Relaxed point defects in Ra2Ga2Se5 (Pbca)

Each is one defect in a periodic cell, named by the atoms that it adds and removes. Nearby atoms may have rearranged, and its site needn't be the most stable one. Unless it was free, the lattice is the bulk crystal's, which may come from another functional.

Ra in place of one Se atom (Ga16Ra17Se39, charge -1, atomic moments summing to 0.6 μB), relaxed in r2SCAN+rVV10:
72
Lattice="-12.2217 0 0 0 0 -13.1068 0 -13.5768 0" pbc="T T T"
Ra -0.152 -10.722 -13.03
Se -8.938 -2.415 -13.017
Se -3.352 -10.941 -12.93
Se -2.867 -4.003 -12.843
Ra -6.116 -4.129 -12.729
Ga -3.181 -13.3 -12.646
Ga -2.7 -6.336 -12.589
Se -9.274 -6.065 -11.688
Se -5.029 -0.925 -11.68
Se -0.906 -7.555 -11.589
Se -4.822 -7.096 -11.446
Se -1.138 -0.095 -11.352
Ga -6.946 -13.042 -11.231
Ga -11.509 -6.089 -10.598
Se -6.354 -10.819 -10.467
Se -12.195 -3.889 -10.256
Ra -10.245 -12.815 -10.206
Ra -9.047 -8.965 -10.132
Se -12.064 -10.162 -9.82
Ra -3.104 -9.561 -9.786
Ra -9.033 -3.245 -9.701
Ra -2.885 -2.427 -9.627
Se -5.845 -3.91 -9.353
Ga -5.14 -6.134 -9.178
Se -7.523 -0.509 -8.442
Ga -0.821 -12.574 -8.278
Se -10.804 -6.891 -8.294
Se -2.935 -6.293 -8.207
Se -3.456 -12.996 -8.135
Se -6.779 -7.613 -8.093
Se -11.209 -1.318 -7.973
Ra -6.192 -11.147 -7.097
Se -9.52 -11.246 -7.023
Ga -8.652 -6.464 -7.034
Ga -9.419 -0.101 -6.939
Ra -12.199 -4.223 -6.799
Ra -12.182 -9.363 -6.496
Se -8.835 -4.171 -6.535
Se -3.306 -9.573 -6.362
Se -2.836 -2.709 -6.211
Ra -6.082 -2.531 -6.2
Ga -3.466 -7.23 -6.02
Ga -2.861 -0.346 -5.978
Se -0.849 -12.784 -5.135
Se -5.284 -5.971 -5.002
Se -9.169 -7.552 -4.946
Se -1.328 -6.54 -4.916
Se -4.937 -13.265 -4.79
Se -9.119 -0.708 -4.652
Ga -6.903 -7.492 -4.025
Se -6.177 -9.71 -3.818
Ga -11.502 -0.629 -3.84
Se -12.166 -2.887 -3.625
Ra -9.183 -11.046 -3.545
Ra -3.088 -10.975 -3.237
Ra -9.118 -4.009 -3.228
Se -0.048 -9.68 -3.102
Ra -3.003 -4.188 -3.103
Se -6.004 -2.874 -2.783
Ga -0.81 -7.492 -2.717
Ga -5.244 -0.653 -2.521
Se -7.383 -6.481 -1.77
Se -2.899 -0.603 -1.804
Se -10.927 -13.196 -1.654
Se -3.03 -7.418 -1.67
Se -11.436 -6.004 -1.656
Se -6.806 -12.658 -1.564
Ga -9.541 -7.196 -0.751
Ra -6.071 -9.357 -0.478
Se -9.349 -9.531 -0.381
Ra -0.01 -2.451 -0.29
Ga -8.642 -0.012 -0.154

Ra in place of one Se atom (Ga16Ra17Se39, charge -3, atomic moments summing to 0.6 μB), loosely relaxed in r2SCAN+rVV10:
72
Lattice="-12.2217 0 0 0 0 -13.1068 0 -13.5768 0" pbc="T T T"
Se -9.115 -10.625 -12.96
Ra -0.102 -10.532 -13.041
Se -8.977 -2.373 -12.976
Se -3.33 -10.931 -12.941
Ra -6.206 -4.174 -12.756
Se -2.95 -3.976 -12.812
Ga -3.136 -13.291 -12.665
Ga -2.76 -6.311 -12.607
Se -9.343 -6.137 -11.732
Se -4.965 -0.936 -11.713
Se -0.976 -7.511 -11.558
Se -4.873 -7.097 -11.438
Se -1.1 -0.075 -11.371
Ga -6.849 -13.01 -11.16
Ga -11.485 -6.08 -10.62
Ra -10.157 -12.779 -10.321
Se -6.196 -10.792 -10.307
Se -0.008 -3.89 -10.266
Ra -8.989 -8.972 -10.09
Se -12.062 -10.127 -9.781
Ra -3.092 -9.542 -9.769
Ra -9.063 -3.288 -9.706
Ra -2.891 -2.406 -9.64
Se -5.859 -3.887 -9.354
Ga -5.174 -6.121 -9.19
Ga -0.797 -12.571 -8.385
Se -7.516 -0.517 -8.41
Se -10.802 -6.869 -8.265
Se -3.48 -12.978 -8.17
Se -2.964 -6.264 -8.235
Se -6.776 -7.577 -8.034
Se -11.179 -1.289 -8.003
Se -9.506 -11.208 -6.973
Ra -6.196 -11.153 -7.016
Ga -8.667 -6.449 -6.982
Ga -9.412 -0.067 -6.937
Ra -12.205 -4.191 -6.823
Ra -12.17 -9.333 -6.469
Se -8.85 -4.152 -6.477
Se -3.309 -9.552 -6.354
Se -2.843 -2.678 -6.225
Ra -6.094 -2.531 -6.17
Ga -3.497 -7.203 -6.053
Ga -2.855 -0.304 -6.026
Se -0.871 -12.706 -5.194
Se -1.385 -6.503 -4.974
Se -5.269 -5.944 -4.99
Se -9.149 -7.541 -4.898
Se -4.905 -13.277 -4.785
Se -9.119 -0.657 -4.643
Ga -6.868 -7.446 -3.911
Ga -11.533 -0.561 -3.901
Se -6.174 -9.695 -3.788
Se -12.158 -2.815 -3.731
Ra -9.2 -11.011 -3.384
Ra -3.082 -10.956 -3.219
Se -0.068 -9.511 -3.085
Ra -2.947 -4.171 -3.078
Ra -9.177 -4.085 -3.134
Se -6.002 -2.917 -2.788
Ga -0.927 -7.328 -2.708
Ga -5.208 -0.706 -2.52
Se -2.863 -0.609 -1.835
Se -11.107 -13.175 -1.742
Se -3.154 -7.406 -1.673
Se -7.404 -6.558 -1.72
Se -11.819 -5.683 -1.654
Se -6.71 -12.675 -1.601
Ga -9.986 -7.57 -0.877
Ra -6.149 -9.41 -0.405
Ra -0.037 -2.456 -0.344
Ga -8.554 -13.445 -0.103

Ga in place of one Se atom (Ga17Ra16Se39, charge +1), loosely relaxed in r2SCAN+rVV10:
72
Lattice="-12.2217 0 0 0 0 -13.1068 0 -13.5768 0" pbc="T T T"
Se -3.208 -10.861 -12.754
Ra -6.119 -4.199 -12.781
Se -2.822 -4.08 -12.827
Ra -12.154 -11.059 -12.682
Ga -2.814 -6.425 -12.631
Ga -3.435 -13.203 -12.475
Se -0.612 -7.495 -11.998
Se -9.151 -13.013 -11.455
Se -9.037 -6.225 -11.459
Se -5.296 -0.835 -11.5
Se -4.826 -7.104 -11.379
Se -1.304 -0.271 -11.318
Ga -11.285 -6.08 -10.564
Ga -6.904 -12.901 -10.486
Se -12.117 -3.907 -10.3
Se -6.156 -10.691 -10.229
Ra -9.164 -9.431 -9.956
Ra -9.102 -2.597 -10.029
Ra -3.11 -9.405 -9.626
Ra -3.002 -2.611 -9.628
Se -0.08 -10.616 -9.355
Se -6.025 -3.864 -9.428
Ga -5.328 -6.084 -9.153
Ga -0.812 -12.841 -9.082
Se -10.971 -7.078 -8.309
Se -3.082 -6.159 -8.222
Se -7.415 -0.294 -8.243
Se -3.052 -12.924 -8.125
Se -6.906 -7.624 -8.126
Se -11.426 -0.816 -8.133
Ga -8.789 -6.431 -7.172
Ga -9.558 -13.226 -7.119
Ra -6.115 -10.999 -6.88
Ra -12.195 -4.155 -6.912
Se -8.927 -4.087 -6.892
Se -9.407 -10.884 -6.824
Se -3.274 -9.468 -6.217
Ra -6.087 -2.554 -6.223
Se -2.794 -2.645 -6.221
Ra -12.194 -9.318 -6.124
Ga -3.548 -7.125 -6.034
Ga -2.654 -0.301 -5.916
Se -5.365 -5.922 -4.984
Se -0.755 -12.735 -4.901
Se -9.196 -7.389 -4.947
Se -1.426 -6.419 -4.949
Se -9.165 -0.644 -4.916
Se -4.793 -13.238 -4.799
Ga -6.931 -7.49 -3.983
Ga -11.39 -0.727 -3.919
Se -6.203 -9.705 -3.717
Se -12.097 -2.973 -3.62
Ra -9.047 -4.173 -3.48
Ra -9.226 -10.958 -3.437
Ra -3.043 -4.075 -3.112
Ra -3.049 -10.939 -3.043
Se -6.046 -2.861 -2.859
Ga -1.294 -7.244 -2.703
Se -0.062 -9.39 -2.612
Ga -5.301 -0.649 -2.571
Se -10.915 -13.262 -1.707
Se -3.471 -7.37 -1.688
Se -7.386 -6.524 -1.725
Se -6.915 -12.732 -1.567
Se -3.058 -0.593 -1.582
Ga -11.709 -6.992 -1.193
Ga -8.773 -0.361 -0.575
Ga -9.395 -7.301 -0.542
Ra -6.038 -9.428 -0.346
Se -8.981 -2.717 -0.343
Ra -0.044 -2.443 -0.308
Se -9.227 -9.672 -0.203

Ga in place of one Se atom (Ga17Ra16Se39, charge +3), relaxed in r2SCAN+rVV10:
72
Lattice="-12.2217 0 0 0 0 -13.1068 0 -13.5768 0" pbc="T T T"
Se -3.355 -10.884 -12.793
Ra -0.106 -10.852 -12.821
Ra -6.151 -4.29 -12.751
Se -2.879 -4.106 -12.787
Ga -3.356 -13.216 -12.594
Ga -2.693 -6.448 -12.503
Ga -7.564 -12.893 -11.696
Se -0.832 -7.622 -11.492
Se -9.18 -6.159 -11.505
Se -5.237 -0.804 -11.5
Se -4.843 -7.082 -11.361
Se -1.278 -0.32 -11.444
Ga -11.428 -6.106 -10.523
Se -6.208 -10.939 -10.294
Se -12.111 -3.879 -10.261
Ra -9.192 -9.319 -9.986
Ra -9.08 -2.686 -9.946
Ra -2.941 -2.744 -9.66
Ra -3.148 -9.317 -9.614
Ga -5.435 -13.075 -9.481
Se -0.136 -10.65 -9.449
Se -6.013 -3.861 -9.408
Ga -0.787 -12.87 -9.295
Ga -5.298 -6.079 -9.129
Se -10.951 -7.096 -8.287
Se -3.243 -12.865 -8.228
Se -6.901 -7.629 -8.16
Se -11.409 -0.794 -8.25
Se -7.34 -0.345 -8.228
Se -3.068 -6.143 -8.14
Ga -8.803 -6.471 -7.169
Ga -9.662 -13.132 -7.116
Se -9.472 -10.82 -6.896
Ra -0.056 -4.236 -6.899
Se -8.991 -4.131 -6.871
Ra -6.238 -10.822 -6.769
Se -2.903 -2.676 -6.274
Se -3.349 -9.455 -6.225
Ra -0.085 -9.312 -6.228
Ra -6.173 -2.662 -6.156
Ga -3.488 -7.111 -5.929
Ga -2.861 -0.377 -5.893
Se -0.935 -12.729 -5.095
Se -9.196 -7.455 -4.97
Se -5.378 -5.948 -4.952
Se -9.27 -0.58 -4.956
Se -4.974 -13.258 -4.839
Se -1.344 -6.469 -4.811
Ga -11.554 -0.688 -4.087
Ga -6.97 -7.472 -3.96
Se -12.203 -2.9 -3.719
Se -6.239 -9.686 -3.632
Ra -9.294 -10.873 -3.469
Ra -9.209 -4.269 -3.496
Ra -3.15 -10.952 -3.119
Ra -3.098 -4.199 -3.078
Se -0.132 -9.686 -2.89
Se -6.132 -2.878 -2.796
Ga -0.862 -7.47 -2.591
Ga -5.306 -0.705 -2.605
Se -11.016 -13.263 -1.765
Se -7.479 -6.491 -1.723
Se -3.063 -0.63 -1.672
Se -3.096 -7.422 -1.597
Se -11.454 -5.993 -1.562
Se -6.945 -12.736 -1.524
Ga -8.869 -0.524 -1.146
Ga -9.586 -7.186 -0.575
Ra -6.097 -9.237 -0.363
Ra -0.044 -2.67 -0.372
Se -9.373 -9.553 -0.253
Se -8.979 -2.632 -0.246

Ga in place of one Se atom (Ga17Ra16Se39, charge +5), loosely relaxed in r2SCAN+rVV10:
72
Lattice="-12.2217 0 0 0 0 -13.1068 0 -13.5768 0" pbc="T T T"
Ra -0.077 -11.018 -12.828
Se -3.329 -10.855 -12.762
Ra -6.149 -4.265 -12.771
Se -2.871 -4.052 -12.83
Ga -3.386 -13.194 -12.576
Ga -2.848 -6.37 -12.607
Se -0.468 -7.331 -12.099
Ga -7.578 -12.896 -11.718
Se -8.998 -6.179 -11.454
Se -5.255 -0.807 -11.495
Se -1.325 -0.307 -11.399
Se -4.772 -7.097 -11.323
Ga -11.189 -5.976 -10.458
Se -6.243 -10.96 -10.324
Se -12.053 -3.835 -10.302
Ra -9.036 -2.54 -9.987
Ra -9.19 -9.39 -9.941
Ra -2.928 -2.75 -9.658
Ga -5.448 -13.08 -9.479
Se -0.2 -10.519 -9.506
Ra -3.282 -9.409 -9.54
Se -5.993 -3.864 -9.424
Ga -0.833 -12.771 -9.294
Ga -5.275 -6.061 -9.066
Se -10.979 -7.104 -8.325
Se -11.443 -0.71 -8.291
Se -3.254 -12.862 -8.208
Se -6.891 -7.63 -8.154
Se -7.331 -0.315 -8.178
Se -3.032 -6.188 -8.113
Ga -8.791 -6.45 -7.186
Ga -9.686 -13.113 -7.121
Se -8.978 -4.109 -6.969
Se -9.499 -10.804 -6.872
Ra -0.028 -4.219 -6.911
Ra -6.259 -10.846 -6.739
Se -2.866 -2.69 -6.285
Se -3.357 -9.473 -6.156
Ra -0.104 -9.327 -6.224
Ra -6.136 -2.665 -6.192
Ga -3.505 -7.134 -5.899
Ga -2.831 -0.399 -5.869
Se -0.909 -12.773 -5.061
Se -9.234 -7.404 -4.981
Se -9.269 -0.611 -4.988
Se -5.386 -5.944 -4.941
Se -4.954 -13.285 -4.838
Se -1.315 -6.464 -4.772
Ga -11.532 -0.752 -4.088
Ga -6.995 -7.489 -4.005
Se -12.17 -2.986 -3.684
Se -6.268 -9.685 -3.62
Ra -9.106 -4.149 -3.598
Ra -9.302 -10.882 -3.477
Ra -3.187 -11.022 -3.093
Ra -3.102 -4.14 -3.114
Se -0.166 -9.726 -2.852
Se -6.12 -2.87 -2.803
Ga -1.081 -7.604 -2.648
Ga -5.297 -0.699 -2.6
Se -10.982 -13.275 -1.807
Se -7.572 -6.469 -1.763
Se -3.262 -7.417 -1.641
Se -3.062 -0.623 -1.643
Se -6.942 -12.744 -1.519
Ga -8.848 -0.553 -1.151
Se -11.786 -6.309 -0.967
Ga -9.428 -7.291 -0.453
Ra -6.088 -9.26 -0.359
Ra -0.069 -2.531 -0.371
Se -9 -2.681 -0.298
Se -9.364 -9.635 -0.206

Ga in place of one Se atom (Ga17Ra16Se39, charge -1), relaxed in r2SCAN+rVV10:
72
Lattice="-12.2217 0 0 0 0 -13.1068 0 -13.5768 0" pbc="T T T"
Ra -12.167 -10.987 -12.824
Se -3.259 -10.87 -12.782
Se -2.91 -4.075 -12.763
Ra -6.175 -4.24 -12.746
Ga -2.781 -6.434 -12.615
Ga -3.443 -13.208 -12.488
Se -0.545 -7.389 -12.013
Se -9.145 -12.984 -11.482
Se -5.302 -0.847 -11.509
Se -4.834 -7.107 -11.367
Se -9.021 -6.166 -11.444
Se -1.302 -0.246 -11.347
Ga -11.263 -6.019 -10.578
Ga -6.908 -12.904 -10.507
Se -6.167 -10.689 -10.243
Se -12.131 -3.86 -10.242
Ra -9.176 -9.368 -10.064
Ra -9.109 -2.63 -10.022
Ra -3.094 -9.389 -9.682
Ra -2.997 -2.612 -9.63
Se -0.075 -10.614 -9.445
Se -6.016 -3.876 -9.382
Ga -0.801 -12.837 -9.127
Ga -5.316 -6.105 -9.135
Se -10.946 -7.087 -8.314
Se -7.395 -0.317 -8.263
Se -3.046 -6.176 -8.236
Se -11.419 -0.808 -8.155
Se -3.031 -12.961 -8.135
Se -6.912 -7.637 -8.127
Ga -9.543 -13.222 -7.159
Ga -8.8 -6.443 -7.164
Ra -6.112 -11.015 -6.9
Se -9.394 -10.877 -6.892
Ra -0.007 -4.249 -6.881
Se -8.954 -4.099 -6.842
Se -3.286 -9.498 -6.301
Ra -0.006 -9.363 -6.199
Se -2.829 -2.732 -6.211
Ra -6.113 -2.609 -6.18
Ga -3.405 -7.142 -6.013
Ga -2.659 -0.389 -5.931
Se -5.286 -5.95 -5.031
Se -9.153 -0.623 -4.951
Se -0.801 -12.788 -4.937
Se -9.163 -7.405 -4.94
Se -1.316 -6.542 -4.881
Se -4.809 -13.303 -4.828
Ga -6.883 -7.453 -3.979
Ga -11.386 -0.725 -3.967
Se -6.2 -9.695 -3.752
Se -12.112 -2.951 -3.673
Ra -9.235 -10.921 -3.448
Ra -9.111 -4.237 -3.375
Ra -3.115 -10.946 -3.093
Ra -2.965 -4.316 -3.041
Se -0.126 -9.756 -2.895
Se -5.994 -2.932 -2.835
Ga -5.285 -0.704 -2.577
Ga -0.785 -7.453 -2.463
Se -7.312 -6.513 -1.75
Se -10.887 -13.276 -1.741
Se -6.892 -12.74 -1.607
Se -3.248 -7.511 -1.626
Se -3.049 -0.599 -1.59
Ga -11.818 -5.799 -1.009
Ga -9.653 -7.108 -0.715
Ga -8.754 -0.349 -0.599
Ra -6.103 -9.358 -0.382
Se -9.32 -9.517 -0.299
Se -8.978 -2.687 -0.32
Ra -0.081 -2.451 -0.331

Ga in place of one Se atom (Ga17Ra16Se39, charge -3), loosely relaxed in r2SCAN+rVV10:
72
Lattice="-12.2217 0 0 0 0 -13.1068 0 -13.5768 0" pbc="T T T"
Se -9.091 -10.399 -12.999
Se -3.278 -10.931 -12.787
Ra -0.018 -10.936 -12.756
Ra -6.178 -4.267 -12.807
Se -2.879 -4.069 -12.765
Ga -3.408 -13.291 -12.511
Ga -2.677 -6.415 -12.538
Se -9.177 -6.306 -11.567
Ga -9.428 -12.579 -11.478
Se -0.815 -7.598 -11.529
Se -5.22 -0.862 -11.475
Se -4.822 -7.08 -11.401
Se -1.219 -0.276 -11.398
Ga -7.043 -12.786 -10.717
Ga -11.321 -6.098 -10.574
Se -12.087 -3.88 -10.288
Se -6.066 -10.625 -10.15
Ra -9.093 -2.516 -10.069
Ra -9.138 -9.377 -9.906
Ra -2.984 -2.587 -9.68
Ra -3.079 -9.37 -9.65
Se -0.089 -10.613 -9.355
Se -6.027 -3.863 -9.419
Ga -0.745 -12.861 -9.163
Ga -5.315 -6.087 -9.178
Se -10.94 -7.052 -8.251
Se -3.024 -12.955 -8.247
Se -3.068 -6.15 -8.209
Se -7.381 -0.303 -8.245
Se -6.884 -7.578 -8.086
Se -11.384 -0.819 -8.131
Ga -9.465 -13.241 -7.127
Ga -8.792 -6.416 -7.125
Ra -6.098 -11.043 -6.899
Ra -12.22 -4.175 -6.941
Se -8.952 -4.066 -6.86
Se -9.371 -10.888 -6.778
Se -2.837 -2.674 -6.275
Se -3.262 -9.486 -6.248
Ra -12.178 -9.353 -6.171
Ra -6.133 -2.569 -6.183
Ga -3.447 -7.134 -6.004
Ga -2.677 -0.317 -6.025
Se -0.826 -12.666 -5.067
Se -5.258 -5.927 -4.972
Se -4.777 -13.287 -4.854
Se -9.117 -7.413 -4.928
Se -1.328 -6.485 -4.917
Se -9.151 -0.602 -4.906
Ga -11.441 -0.598 -4.003
Ga -6.843 -7.451 -3.905
Se -12.132 -2.826 -3.822
Se -6.152 -9.699 -3.718
Ra -9.172 -4.265 -3.374
Ra -9.167 -10.999 -3.305
Ra -3.085 -10.991 -3.064
Ra -2.923 -4.175 -3.067
Se -5.988 -2.956 -2.87
Se -0.077 -9.577 -2.817
Ga -0.91 -7.364 -2.6
Ga -5.26 -0.726 -2.581
Se -11.046 -13.278 -1.793
Se -7.363 -6.588 -1.72
Se -11.827 -5.653 -1.656
Se -6.81 -12.807 -1.594
Se -3.155 -7.413 -1.62
Se -2.985 -0.647 -1.646
Ga -9.923 -7.583 -0.777
Ra -0.019 -2.537 -0.411
Ga -8.833 -0.29 -0.385
Ra -6.086 -9.404 -0.308
Se -8.975 -2.737 -0.34

Ga in place of one Se atom (Ga17Ra16Se39, charge +2, atomic moments summing to 0.6 μB), relaxed in r2SCAN+rVV10:
72
Lattice="-12.2217 0 0 0 0 -13.1068 0 -13.5768 0" pbc="T T T"
Se -3.219 -10.862 -12.759
Ra -6.1 -4.142 -12.77
Se -2.796 -4.078 -12.828
Ra -12.167 -11.128 -12.634
Ga -2.809 -6.409 -12.597
Ga -3.447 -13.206 -12.472
Se -0.625 -7.523 -11.948
Se -9.154 -12.958 -11.487
Se -9.043 -6.176 -11.452
Se -5.308 -0.826 -11.492
Se -4.823 -7.098 -11.384
Se -1.326 -0.282 -11.301
Ga -6.912 -12.884 -10.494
Ga -11.297 -6.07 -10.532
Se -12.126 -3.902 -10.301
Se -6.169 -10.672 -10.238
Ra -9.182 -9.433 -9.964
Ra -9.111 -2.563 -10.036
Ra -3.125 -9.413 -9.609
Ra -3.014 -2.607 -9.608
Se -0.091 -10.617 -9.353
Se -6.034 -3.866 -9.424
Ga -0.825 -12.843 -9.07
Ga -5.327 -6.079 -9.139
Se -10.97 -7.079 -8.3
Se -7.411 -0.286 -8.259
Se -3.073 -6.164 -8.205
Se -3.062 -12.914 -8.116
Se -6.912 -7.625 -8.138
Se -11.434 -0.813 -8.133
Ga -8.784 -6.424 -7.17
Ga -9.553 -13.227 -7.137
Ra -6.096 -11 -6.889
Ra -12.188 -4.131 -6.917
Se -8.924 -4.084 -6.901
Se -9.389 -10.884 -6.847
Se -3.259 -9.468 -6.183
Ra -12.188 -9.35 -6.164
Se -2.788 -2.645 -6.216
Ra -6.083 -2.547 -6.231
Ga -3.549 -7.131 -6.024
Ga -2.657 -0.3 -5.914
Se -5.356 -5.919 -4.983
Se -0.753 -12.73 -4.902
Se -9.192 -7.387 -4.94
Se -1.379 -6.423 -4.927
Se -9.165 -0.647 -4.932
Se -4.805 -13.25 -4.807
Ga -6.924 -7.498 -4.014
Ga -11.387 -0.725 -3.924
Se -6.193 -9.702 -3.707
Se -12.1 -2.968 -3.616
Ra -9.188 -10.995 -3.484
Ra -9.044 -4.141 -3.493
Ra -3.047 -4.056 -3.121
Ra -3.09 -11.012 -3.043
Se -6.048 -2.863 -2.861
Ga -1.334 -7.412 -2.785
Se -0.083 -9.45 -2.597
Ga -5.304 -0.655 -2.577
Se -10.912 -13.237 -1.723
Se -3.43 -7.354 -1.679
Se -7.336 -6.482 -1.74
Se -6.912 -12.729 -1.575
Se -3.065 -0.61 -1.573
Ga -11.688 -7.164 -1.116
Ga -8.778 -0.35 -0.592
Ga -9.275 -7.206 -0.519
Se -9.335 -9.576 -0.271
Ra -6.083 -9.449 -0.33
Se -8.978 -2.701 -0.343
Ra -0.032 -2.41 -0.307

Ga in place of one Se atom (Ga17Ra16Se39, charge -2, atomic moments summing to 0.5 μB), loosely relaxed in r2SCAN+rVV10:
72
Lattice="-12.2217 0 0 0 0 -13.1068 0 -13.5768 0" pbc="T T T"
Se -9.14 -10.384 -12.959
Se -3.312 -10.916 -12.774
Ra -0.053 -10.948 -12.771
Ra -6.182 -4.264 -12.787
Se -2.896 -4.082 -12.758
Ga -3.435 -13.27 -12.492
Ga -2.677 -6.428 -12.531
Ga -9.069 -12.58 -11.729
Se -9.172 -6.278 -11.571
Se -0.8 -7.604 -11.537
Se -4.811 -7.088 -11.378
Se -5.254 -0.827 -11.43
Se -1.236 -0.276 -11.405
Ga -11.326 -6.095 -10.578
Ga -6.937 -12.759 -10.53
Se -12.099 -3.881 -10.297
Se -6.049 -10.58 -10.095
Ra -9.077 -2.596 -10.061
Ra -9.121 -9.323 -9.873
Ra -2.985 -2.597 -9.664
Ra -3.035 -9.363 -9.623
Se -0.026 -10.654 -9.392
Se -6.015 -3.866 -9.405
Ga -0.773 -12.87 -9.164
Ga -5.299 -6.089 -9.157
Se -10.943 -7.043 -8.251
Se -7.38 -0.292 -8.252
Se -3.035 -12.95 -8.23
Se -3.044 -6.147 -8.209
Se -11.362 -0.813 -8.186
Se -6.875 -7.569 -8.064
Ga -9.489 -13.224 -7.134
Ga -8.79 -6.408 -7.124
Ra -0.01 -4.183 -6.94
Se -8.956 -4.058 -6.863
Ra -6.098 -11.005 -6.846
Se -9.377 -10.879 -6.784
Se -2.84 -2.676 -6.261
Se -3.256 -9.485 -6.233
Ra -12.183 -9.34 -6.176
Ra -6.127 -2.578 -6.179
Ga -3.428 -7.13 -6.005
Ga -2.683 -0.324 -6.011
Se -0.821 -12.669 -5.077
Se -5.251 -5.935 -4.981
Se -9.106 -7.42 -4.932
Se -1.318 -6.482 -4.899
Se -9.17 -0.597 -4.92
Se -4.788 -13.29 -4.838
Ga -11.462 -0.629 -4.048
Ga -6.836 -7.442 -3.902
Se -12.15 -2.848 -3.817
Se -6.156 -9.697 -3.68
Ra -9.179 -4.278 -3.408
Ra -9.186 -10.962 -3.322
Ra -3.085 -10.978 -3.069
Ra -2.954 -4.192 -3.064
Se -6.014 -2.961 -2.861
Se -0.069 -9.584 -2.811
Ga -0.894 -7.368 -2.59
Ga -5.303 -0.731 -2.582
Se -11.073 -13.289 -1.821
Se -7.332 -6.541 -1.727
Se -6.901 -12.839 -1.6
Se -3.14 -7.423 -1.617
Se -11.773 -5.684 -1.634
Se -3.041 -0.636 -1.618
Ga -9.883 -7.529 -0.803
Ga -8.948 -0.396 -0.586
Se -9.031 -2.775 -0.352
Ra -0.081 -2.565 -0.421
Ra -6.115 -9.371 -0.293

Ga in place of one Ra atom (Ga17Ra15Se40, charge +1), relaxed in r2SCAN+rVV10:
72
Lattice="-12.2217 0 0 0 0 -13.1068 0 -13.5768 0" pbc="T T T"
Ra -6.172 -4.372 -12.876
Se -2.874 -4.106 -12.819
Se -2.647 -10.736 -12.694
Ga -2.807 -6.444 -12.611
Ga -3.091 -13.185 -12.483
Ga -0.379 -9.836 -12.074
Se -9.197 -6.319 -11.551
Se -5.088 -0.714 -11.601
Se -9.016 -12.948 -11.504
Se -4.856 -7.16 -11.415
Se -1.089 -0.402 -11.401
Se -0.961 -7.529 -11.35
Ga -6.787 -12.922 -10.566
Ga -11.309 -6.092 -10.439
Se -6.075 -10.682 -10.299
Se -12.12 -3.916 -10.305
Ra -9.114 -2.527 -10.06
Ra -9.124 -9.505 -10.02
Se -0.048 -10.635 -9.74
Ra -3.014 -2.61 -9.674
Ra -3.173 -9.353 -9.471
Se -6.06 -3.864 -9.536
Ga -0.741 -12.914 -9.273
Ga -5.35 -6.073 -9.19
Se -10.891 -7.114 -8.27
Se -7.318 -0.288 -8.296
Se -2.914 -12.865 -8.178
Se -6.891 -7.633 -8.174
Se -11.377 -0.785 -8.165
Se -3.161 -6.119 -8.131
Ga -9.481 -13.232 -7.17
Ga -8.731 -6.444 -7.156
Ra -6.132 -11.027 -6.868
Se -9.437 -10.881 -6.914
Ra -12.18 -4.17 -6.931
Se -8.904 -4.107 -6.885
Ra -0.067 -9.363 -6.307
Se -2.79 -2.668 -6.284
Ra -6.085 -2.577 -6.217
Se -3.341 -9.46 -6.148
Ga -2.574 -0.334 -5.965
Ga -3.559 -7.113 -5.926
Se -0.692 -12.755 -4.977
Se -9.173 -7.474 -4.991
Se -9.082 -0.608 -4.966
Se -1.376 -6.429 -4.926
Se -4.726 -13.276 -4.84
Se -5.41 -5.985 -4.824
Ga -6.983 -7.623 -3.927
Ga -11.304 -0.687 -3.897
Se -12.037 -2.924 -3.755
Se -6.192 -9.818 -3.686
Ra -9.281 -10.999 -3.466
Ra -9.058 -4.314 -3.452
Ra -2.93 -11.021 -3.073
Se -0.061 -9.591 -3.059
Ra -2.969 -4.11 -3.123
Se -5.99 -2.882 -2.858
Ga -0.888 -7.452 -2.736
Ga -5.247 -0.66 -2.575
Se -10.948 -13.249 -1.675
Se -3.128 -7.441 -1.682
Se -6.908 -12.748 -1.627
Se -7.707 -6.955 -1.59
Se -11.594 -5.933 -1.596
Se -2.977 -0.54 -1.626
Ga -8.804 -0.349 -0.626
Ga -9.97 -7.313 -0.514
Ra -5.896 -9.572 -0.36
Ra -12.202 -2.613 -0.429
Se -8.919 -2.712 -0.344
Se -10.4 -9.675 -0.046
